Relaxed structures from a DFT study of CH4 adsorbed on hydroxylated β-Ga2O3(010), with 5.8 terminal OH and 5.8 bridging OH per nm²

They can include metastable forms and reference structures, such as a clean host or a free molecule. Learned potentials proposed many of the starting structures, and made any amorphous part.

A slab (CGa48H36O88), relaxed in r2SCAN+rVV10 with the first 64 atoms held:
173
Lattice="11.595 0 0 -2.9132 11.8541 0 0 0 29" pbc="T T F"
H 0.086 2.013 5
H 5.877 2.017 5.003
H 3.481 5.823 5.08
H 9.279 5.826 5.08
H 0.776 6.104 5.14
H 6.575 6.106 5.142
H 3.143 9.469 5.338
H 8.938 9.467 5.337
O 2.661 6.245 5.365
O 8.458 6.245 5.366
O -0.102 5.953 5.536
O 5.697 5.956 5.538
O 2.764 10.25 5.752
O 8.56 10.249 5.751
O -0.211 1.915 5.909
O 5.583 1.913 5.912
H -0.789 7.461 6.334
H 5.008 7.463 6.335
H 4.661 0.448 6.402
H 10.461 0.448 6.402
H -1.98 11.414 6.382
H 3.818 11.414 6.382
H 4.384 3.201 6.571
H 10.173 3.206 6.567
Ga 0.117 4.928 7.009
Ga 5.914 4.929 7.009
Ga 2.827 6.977 6.999
Ga 8.624 6.977 7
O 1.466 0.061 7.066
O 7.263 0.061 7.067
O -1.32 7.886 7.054
O 4.476 7.888 7.054
O 1.3 11.826 7.138
O 7.098 11.827 7.137
O 1.547 3.789 7.156
O 7.344 3.789 7.156
O 4.306 3.982 7.152
O 10.102 3.982 7.155
O 1.374 8.075 7.207
O 7.172 8.075 7.207
Ga 1.709 9.922 7.244
Ga 7.506 9.922 7.244
Ga 1.116 1.959 7.26
Ga 6.912 1.959 7.261
Ga 2.921 4.041 8.534
Ga 8.717 4.042 8.535
Ga 4.236 1.048 8.644
Ga 10.034 1.049 8.644
O 2.686 2.036 8.598
O 8.483 2.036 8.598
O 0.06 5.902 8.586
O 5.857 5.903 8.587
O 2.857 5.961 8.554
O 8.654 5.961 8.554
Ga -0.029 7.827 8.558
Ga 5.768 7.827 8.558
O 0.17 9.835 8.603
O 5.967 9.835 8.604
Ga -1.381 10.825 8.586
Ga 4.416 10.825 8.587
O 2.834 9.941 8.747
O 8.632 9.941 8.747
O 0.025 1.931 8.768
O 5.823 1.93 8.769
O 4.15 3.979 10.047
O 9.948 3.979 10.047
O -1.293 7.88 10.04
O 4.504 7.881 10.04
O 1.542 3.847 10.133
O 7.339 3.847 10.133
Ga -0.035 4.838 10.068
Ga 5.762 4.838 10.068
Ga 2.898 7.002 10.073
Ga 8.694 7.003 10.073
O 1.33 8.013 10.139
O 7.128 8.015 10.139
O 4.275 0.047 10.188
O 10.073 0.049 10.189
Ga 1.329 1.868 10.22
Ga 7.128 1.868 10.22
Ga 1.55 9.992 10.213
Ga 7.347 9.993 10.213
O -1.401 11.813 10.157
O 4.396 11.813 10.158
Ga 2.984 4.042 11.562
Ga 8.782 4.042 11.561
O 0.049 5.901 11.57
O 5.846 5.904 11.568
O 2.814 5.96 11.592
O 8.611 5.96 11.591
Ga -0.127 7.818 11.565
Ga 5.67 7.82 11.565
O 0.091 9.798 11.649
O 5.888 9.801 11.649
Ga 4.354 1.064 11.732
Ga 10.151 1.065 11.733
O 0.173 1.923 11.743
O 5.97 1.922 11.743
O 2.777 2.06 11.657
O 8.574 2.06 11.659
O 2.707 9.938 11.746
O 8.504 9.942 11.747
Ga -1.477 10.812 11.714
Ga 4.318 10.812 11.714
O 4.291 4.009 13
O 10.088 4.009 13.001
O -1.414 7.844 13.02
O 4.382 7.845 13.02
Ga 0.082 4.891 13.089
Ga 5.878 4.894 13.086
Ga 2.8 6.955 13.139
Ga 8.595 6.959 13.135
O 4.265 0.027 13.25
O 1.639 3.91 13.172
O 7.433 3.91 13.17
O 1.244 7.942 13.166
O 7.041 7.947 13.161
Ga 1.443 9.955 13.233
Ga 7.24 9.96 13.233
O 10.064 0.034 13.256
Ga 1.413 1.895 13.256
Ga 7.207 1.894 13.258
O -1.436 11.827 13.264
O 4.361 11.826 13.265
Ga 3.212 3.993 14.519
Ga 9 3.996 14.512
Ga -0.299 7.847 14.53
Ga 5.499 7.85 14.53
O 0.024 1.974 14.643
O 5.821 1.962 14.644
O 2.79 2.16 14.623
O 8.578 2.164 14.631
O 0.105 5.946 14.614
O 5.906 5.954 14.608
O 0.039 9.694 14.586
O 5.839 9.695 14.585
O 2.859 5.888 14.68
O 8.65 5.892 14.674
O 2.738 9.89 14.742
O 8.536 9.89 14.743
Ga 4.214 1.018 14.815
Ga 10.009 1.03 14.821
Ga -1.407 10.801 14.81
Ga 4.391 10.799 14.81
H -0.023 2.746 15.235
H 5.748 2.749 15.218
H -0.365 5.46 15.334
H 5.453 5.463 15.335
H 3.393 6.396 15.36
H 9.184 6.398 15.356
H 2.205 10.304 15.462
H 8.002 10.307 15.46
O 4.55 4.039 15.857
O 10.311 4.049 15.871
O -1.353 7.516 16.023
O 4.444 7.518 16.022
O 10.235 0.001 16.287
O 1.516 11.848 16.285
H -1.743 8.296 16.426
H 4.056 8.298 16.429
O 4.558 11.53 16.443
O -1.253 11.553 16.436
H 0.819 0.076 16.727
H 6.651 0.096 16.729
H 0.642 11.695 16.686
H 6.447 11.696 16.685
H 4.235 4.01 16.764
H 10.004 4.054 16.78
H 1.857 2.803 16.938
H 1.516 4.567 16.88
C 1.625 3.693 17.525
H 0.689 3.534 18.058
H 2.415 3.874 18.253

A slab (CGa48H36O88), relaxed in r2SCAN+rVV10 with the first 64 atoms held:
173
Lattice="11.595 0 0 -2.9132 11.8541 0 0 0 29" pbc="T T F"
H 0.086 2.013 5
H 5.877 2.017 5.003
H 3.481 5.823 5.08
H 9.279 5.826 5.08
H 0.776 6.104 5.14
H 6.575 6.106 5.142
H 3.143 9.469 5.338
H 8.938 9.467 5.337
O 2.661 6.245 5.365
O 8.458 6.245 5.366
O -0.102 5.953 5.536
O 5.697 5.956 5.538
O 2.764 10.25 5.752
O 8.56 10.249 5.751
O -0.211 1.915 5.909
O 5.583 1.913 5.912
H -0.789 7.461 6.334
H 5.008 7.463 6.335
H 4.661 0.448 6.402
H 10.461 0.448 6.402
H -1.98 11.414 6.382
H 3.818 11.414 6.382
H 4.384 3.201 6.571
H 10.173 3.206 6.567
Ga 0.117 4.928 7.009
Ga 5.914 4.929 7.009
Ga 2.827 6.977 6.999
Ga 8.624 6.977 7
O 1.466 0.061 7.066
O 7.263 0.061 7.067
O -1.32 7.886 7.054
O 4.476 7.888 7.054
O 1.3 11.826 7.138
O 7.098 11.827 7.137
O 1.547 3.789 7.156
O 7.344 3.789 7.156
O 4.306 3.982 7.152
O 10.102 3.982 7.155
O 1.374 8.075 7.207
O 7.172 8.075 7.207
Ga 1.709 9.922 7.244
Ga 7.506 9.922 7.244
Ga 1.116 1.959 7.26
Ga 6.912 1.959 7.261
Ga 2.921 4.041 8.534
Ga 8.717 4.042 8.535
Ga 4.236 1.048 8.644
Ga 10.034 1.049 8.644
O 2.686 2.036 8.598
O 8.483 2.036 8.598
O 0.06 5.902 8.586
O 5.857 5.903 8.587
O 2.857 5.961 8.554
O 8.654 5.961 8.554
Ga -0.029 7.827 8.558
Ga 5.768 7.827 8.558
O 0.17 9.835 8.603
O 5.967 9.835 8.604
Ga -1.381 10.825 8.586
Ga 4.416 10.825 8.587
O 2.834 9.941 8.747
O 8.632 9.941 8.747
O 0.025 1.931 8.768
O 5.823 1.93 8.769
O 4.15 3.979 10.047
O 9.948 3.979 10.047
O -1.293 7.879 10.04
O 4.504 7.88 10.04
O 1.542 3.847 10.133
O 7.339 3.847 10.133
Ga -0.035 4.838 10.068
Ga 5.762 4.838 10.068
Ga 2.897 7.002 10.074
Ga 8.694 7.003 10.073
O 1.33 8.013 10.14
O 7.127 8.015 10.139
O 4.276 0.047 10.188
O 10.073 0.049 10.189
Ga 1.33 1.868 10.219
Ga 7.128 1.868 10.22
Ga 1.55 9.991 10.213
Ga 7.347 9.993 10.213
O -1.401 11.813 10.157
O 4.396 11.813 10.158
Ga 2.984 4.042 11.562
Ga 8.782 4.042 11.561
O 0.049 5.901 11.57
O 5.846 5.903 11.568
O 2.814 5.959 11.593
O 8.611 5.96 11.591
Ga -0.127 7.817 11.565
Ga 5.67 7.82 11.565
O 0.09 9.797 11.649
O 5.888 9.801 11.649
Ga 4.354 1.063 11.731
Ga 10.151 1.064 11.733
O 0.173 1.923 11.743
O 5.97 1.922 11.743
O 2.776 2.059 11.656
O 8.574 2.06 11.659
O 2.707 9.937 11.746
O 8.504 9.941 11.747
Ga -1.477 10.811 11.713
Ga 4.318 10.812 11.714
O 4.291 4.008 13.001
O 10.088 4.008 13.001
O -1.414 7.843 13.02
O 4.382 7.844 13.02
Ga 0.082 4.89 13.089
Ga 5.878 4.894 13.086
Ga 2.8 6.954 13.14
Ga 8.595 6.959 13.136
O 4.266 0.026 13.249
O 1.639 3.91 13.172
O 7.433 3.91 13.17
O 1.245 7.941 13.166
O 7.041 7.946 13.161
Ga 1.443 9.954 13.232
Ga 7.24 9.96 13.232
O 10.064 0.034 13.256
Ga 1.412 1.894 13.256
Ga 7.207 1.894 13.259
O -1.436 11.826 13.263
O 4.361 11.826 13.265
Ga 3.21 3.991 14.519
Ga 9 3.996 14.513
Ga -0.298 7.846 14.531
Ga 5.5 7.85 14.53
O 0.024 1.972 14.643
O 5.821 1.963 14.644
O 2.79 2.158 14.62
O 8.579 2.164 14.632
O 0.106 5.946 14.615
O 5.905 5.952 14.609
O 0.039 9.694 14.586
O 5.839 9.695 14.585
O 2.859 5.886 14.681
O 8.65 5.892 14.675
O 2.738 9.89 14.742
O 8.536 9.888 14.741
Ga 4.215 1.017 14.814
Ga 10.009 1.029 14.821
Ga -1.408 10.799 14.809
Ga 4.391 10.798 14.81
H -0.019 2.742 15.238
H 5.747 2.748 15.219
H -0.365 5.46 15.334
H 5.453 5.464 15.337
H 3.393 6.394 15.363
H 9.184 6.398 15.357
H 2.205 10.302 15.462
H 8.002 10.302 15.46
O 4.544 4.036 15.862
O 10.313 4.048 15.87
O -1.353 7.516 16.023
O 4.447 7.519 16.023
O 10.235 0.001 16.288
O 1.515 11.849 16.287
H -1.743 8.296 16.426
H 4.061 8.299 16.432
O -1.255 11.55 16.436
O 4.559 11.528 16.444
H 0.817 0.071 16.727
H 6.652 0.094 16.731
H 0.641 11.695 16.685
H 6.447 11.696 16.685
H 4.228 3.999 16.768
H 10.009 4.057 16.781
H 1.437 4.373 16.946
H 1.884 2.636 16.962
C 1.588 3.49 17.57
H 0.653 3.259 18.077
H 2.35 3.699 18.32

A slab (CGa48H36O88), relaxed in r2SCAN+rVV10 with the first 64 atoms held:
173
Lattice="11.595 0 0 -2.9132 11.8541 0 0 0 29" pbc="T T F"
H 0.086 2.013 5
H 5.877 2.017 5.003
H 3.481 5.823 5.08
H 9.279 5.826 5.08
H 0.776 6.104 5.14
H 6.575 6.106 5.142
H 3.143 9.469 5.338
H 8.938 9.467 5.337
O 2.661 6.245 5.365
O 8.458 6.245 5.366
O -0.102 5.953 5.536
O 5.697 5.956 5.538
O 2.764 10.25 5.752
O 8.56 10.249 5.751
O -0.211 1.915 5.909
O 5.583 1.913 5.912
H -0.789 7.461 6.334
H 5.008 7.463 6.335
H 4.661 0.448 6.402
H 10.461 0.448 6.402
H -1.98 11.414 6.382
H 3.818 11.414 6.382
H 4.384 3.201 6.571
H 10.173 3.206 6.567
Ga 0.117 4.928 7.009
Ga 5.914 4.929 7.009
Ga 2.827 6.977 6.999
Ga 8.624 6.977 7
O 1.466 0.061 7.066
O 7.263 0.061 7.067
O -1.32 7.886 7.054
O 4.476 7.888 7.054
O 1.3 11.826 7.138
O 7.098 11.827 7.137
O 1.547 3.789 7.156
O 7.344 3.789 7.156
O 4.306 3.982 7.152
O 10.102 3.982 7.155
O 1.374 8.075 7.207
O 7.172 8.075 7.207
Ga 1.709 9.922 7.244
Ga 7.506 9.922 7.244
Ga 1.116 1.959 7.26
Ga 6.912 1.959 7.261
Ga 2.921 4.041 8.534
Ga 8.717 4.042 8.535
Ga 4.236 1.048 8.644
Ga 10.034 1.049 8.644
O 2.686 2.036 8.598
O 8.483 2.036 8.598
O 0.06 5.902 8.586
O 5.857 5.903 8.587
O 2.857 5.961 8.554
O 8.654 5.961 8.554
Ga -0.029 7.827 8.558
Ga 5.768 7.827 8.558
O 0.17 9.835 8.603
O 5.967 9.835 8.604
Ga -1.381 10.825 8.586
Ga 4.416 10.825 8.587
O 2.834 9.941 8.747
O 8.632 9.941 8.747
O 0.025 1.931 8.768
O 5.823 1.93 8.769
O 4.151 3.978 10.047
O 9.947 3.979 10.048
O -1.293 7.88 10.039
O 4.504 7.88 10.04
O 1.542 3.847 10.133
O 7.339 3.847 10.133
Ga -0.035 4.838 10.068
Ga 5.762 4.838 10.069
Ga 2.897 7.003 10.072
Ga 8.695 7.002 10.074
O 1.33 8.015 10.139
O 7.127 8.014 10.14
O 4.276 0.049 10.189
O 10.073 0.047 10.188
Ga 1.33 1.868 10.22
Ga 7.128 1.868 10.22
Ga 1.55 9.993 10.213
Ga 7.347 9.992 10.213
O -1.402 11.813 10.157
O 4.396 11.813 10.158
Ga 2.984 4.042 11.56
Ga 8.782 4.042 11.562
O 0.049 5.904 11.567
O 5.846 5.902 11.57
O 2.814 5.96 11.591
O 8.611 5.96 11.593
Ga -0.127 7.82 11.565
Ga 5.67 7.818 11.565
O 0.09 9.801 11.648
O 5.888 9.798 11.649
Ga 4.354 1.065 11.733
Ga 10.151 1.064 11.731
O 0.172 1.922 11.743
O 5.971 1.923 11.743
O 2.776 2.06 11.658
O 8.574 2.06 11.657
O 2.707 9.942 11.747
O 8.505 9.938 11.746
Ga -1.479 10.812 11.713
Ga 4.32 10.812 11.714
O 4.29 4.009 13.001
O 10.089 4.009 13.001
O -1.415 7.845 13.02
O 4.383 7.844 13.02
Ga 0.081 4.894 13.086
Ga 5.879 4.891 13.089
Ga 2.798 6.959 13.135
Ga 8.597 6.955 13.139
O 10.063 0.028 13.25
O 1.636 3.911 13.169
O 7.436 3.91 13.172
O 1.244 7.946 13.16
O 7.042 7.942 13.166
Ga 1.443 9.96 13.233
Ga 7.24 9.955 13.233
O 4.266 0.034 13.256
Ga 1.41 1.894 13.258
Ga 7.21 1.896 13.257
O -1.436 11.826 13.264
O 4.361 11.827 13.265
Ga 3.202 3.996 14.512
Ga 9.01 3.993 14.519
Ga -0.298 7.85 14.529
Ga 5.499 7.847 14.531
O 0.024 1.962 14.644
O 5.821 1.974 14.643
O 2.781 2.165 14.631
O 8.587 2.16 14.624
O 5.903 5.946 14.614
O 0.108 5.954 14.608
O 0.041 9.695 14.585
O 5.836 9.694 14.586
O 2.853 5.892 14.674
O 8.657 5.888 14.68
O 2.739 9.89 14.742
O 8.536 9.891 14.742
Ga 4.212 1.03 14.821
Ga 10.012 1.018 14.815
Ga -1.407 10.799 14.809
Ga 4.39 10.8 14.81
H -0.049 2.749 15.218
H 5.774 2.746 15.236
H -0.344 5.463 15.335
H 5.433 5.46 15.334
H 3.387 6.398 15.356
H 9.191 6.396 15.36
H 2.204 10.307 15.46
H 8.002 10.305 15.462
O 4.514 4.049 15.871
O 10.349 4.039 15.856
O -1.354 7.518 16.022
O 4.445 7.516 16.024
O 4.438 0 16.287
O 7.313 11.847 16.285
H -1.743 8.297 16.428
H 4.055 8.297 16.427
O -1.238 11.531 16.442
O 4.543 11.551 16.437
H 0.855 0.098 16.729
H 6.616 0.074 16.728
H 0.65 11.695 16.684
H 6.439 11.695 16.685
H 10.034 4.011 16.763
H 4.206 4.057 16.78
H 7.665 2.814 16.944
H 7.323 4.577 16.871
C 7.431 3.708 17.523
H 6.494 3.553 18.055
H 8.219 3.896 18.252
